Relaxed surfaces of InAlGa2Sb4 (P-42m)

Miller indices refer to the conventional cell with roughly a = 6.2 Å, c = 6.2 Å. A slab's termination, or an adsorbate's site, needn't be the most stable one. Unless it was free, the lattice is the bulk crystal's, which may come from another functional.

A (101) slab (3 Al, 6 Ga, 3 In and 12 Sb atoms), relaxed in r2SCAN+rVV10 with the first 8 atoms held:
24
Lattice="6.2168 0 0 0 8.8043 0 0 0 25.4259" pbc="T T F"
Ga 3.108 2.232 11.647
Sb 1.603 4.427 11.572
Al 3.108 6.634 11.647
Sb 1.603 0.037 11.721
Ga 0 0.037 13.848
Sb 4.614 2.164 13.842
In 0 4.44 13.848
Sb 4.614 6.715 13.854
Sb 1.547 0.004 6.868
Sb 1.309 4.432 7.039
Al 2.66 2.248 7.76
Ga 2.675 6.588 7.759
In 0.1 0.029 9.318
Ga 0.04 4.422 9.395
Sb 4.659 2.296 9.481
Sb 4.668 6.559 9.478
Sb 1.641 0.038 15.963
Al 3.174 2.235 16.118
Sb 1.664 4.454 16.103
Ga 3.169 6.661 16.105
Ga 5.786 4.456 17.678
In 5.768 0.032 17.783
Sb 4.429 2.363 18.485
Sb 4.391 6.527 18.481

A (001) slab (3 Al, 6 Ga, 3 In and 12 Sb atoms), relaxed in r2SCAN+rVV10:
24
Lattice="6.2168 0 0 0 6.2168 0 0 0 33.0432" pbc="T T F"
Sb 4.344 1.444 8.544
Sb 1.873 4.773 8.544
Ga 0 3.108 8.554
In 0 0 10.205
Al 3.108 3.108 10.318
Sb 1.581 1.591 11.904
Sb 4.635 4.626 11.904
Ga 3.108 0 13.396
Ga 0 3.108 13.411
Sb 4.607 1.604 14.905
Sb 1.61 4.613 14.905
In 0 0 16.522
Al 3.108 3.108 16.522
Sb 1.604 1.61 18.138
Sb 4.613 4.607 18.138
Ga 3.108 0 19.632
Ga 0 3.108 19.647
Sb 4.626 1.581 21.139
Sb 1.591 4.635 21.139
Al 3.108 3.108 22.725
In 0 0 22.838
Ga 3.108 0 24.489
Sb 1.444 1.873 24.499
Sb 4.773 4.344 24.499

A (110) slab (3 Al, 6 Ga, 3 In and 12 Sb atoms), relaxed in r2SCAN+rVV10 with the first 8 atoms held:
24
Lattice="6.2344 0 0 0 8.7918 0 0 0 25.3981" pbc="T T F"
Al 0 0 11.566
Sb 4.619 2.13 11.566
In 0 4.396 11.566
Sb 4.619 6.662 11.566
Sb 1.616 0 13.696
Ga 3.117 2.198 13.764
Sb 1.616 4.396 13.832
Ga 3.117 6.594 13.764
Sb 4.403 2.302 6.934
Sb 4.403 6.49 6.934
In 5.798 0 7.617
Al 5.793 4.396 7.724
Ga 3.181 2.189 9.308
Sb 1.669 4.396 9.303
Ga 3.181 6.603 9.308
Sb 1.652 0 9.443
Sb 4.671 2.265 15.921
Sb 4.671 6.527 15.921
Al 0.045 4.396 16.025
In 0.094 0 16.083
Ga 2.674 2.22 17.629
Ga 2.674 6.572 17.629
Sb 1.354 4.396 18.372
Sb 1.553 0 18.528

A (102) slab (4 Al, 8 Ga, 4 In and 16 Sb atoms), relaxed in r2SCAN+rVV10 with the first 14 atoms held:
32
Lattice="6.2168 0 0 0 13.909 0 0 0 26.8793" pbc="T T F"
Ga 3.108 4.192 11.35
In 0 11.146 11.35
Sb 1.603 6.297 11.974
Sb 4.614 13.303 12.076
Ga 0 1.413 12.743
Al 3.108 8.367 12.743
Sb 4.614 3.432 13.41
Sb 1.603 10.438 13.512
In 0 5.589 14.136
Ga 3.108 12.543 14.136
Sb 1.603 0.74 14.76
Sb 4.614 7.746 14.862
Al 3.108 2.81 15.53
Ga 0 9.765 15.53
Sb 4.34 0.737 7.674
Ga 0.018 13.181 8.476
In 5.69 2.775 9.092
Sb 4.285 5.141 9.122
Sb 1.839 11.59 9.155
Al 3.064 13.863 9.964
Ga 5.714 6.862 10.505
Sb 4.415 9.118 10.506
Sb 1.608 2.073 10.729
Sb 4.62 11.794 16.182
Ga 2.609 7.069 16.429
Sb 1.452 4.731 16.45
In 6.169 0.118 16.97
Sb 4.761 2.511 17.695
Al 2.566 11.111 17.697
Sb 1.214 8.872 17.762
Ga 3.115 0.74 18.394
Sb 1.44 12.958 19.246
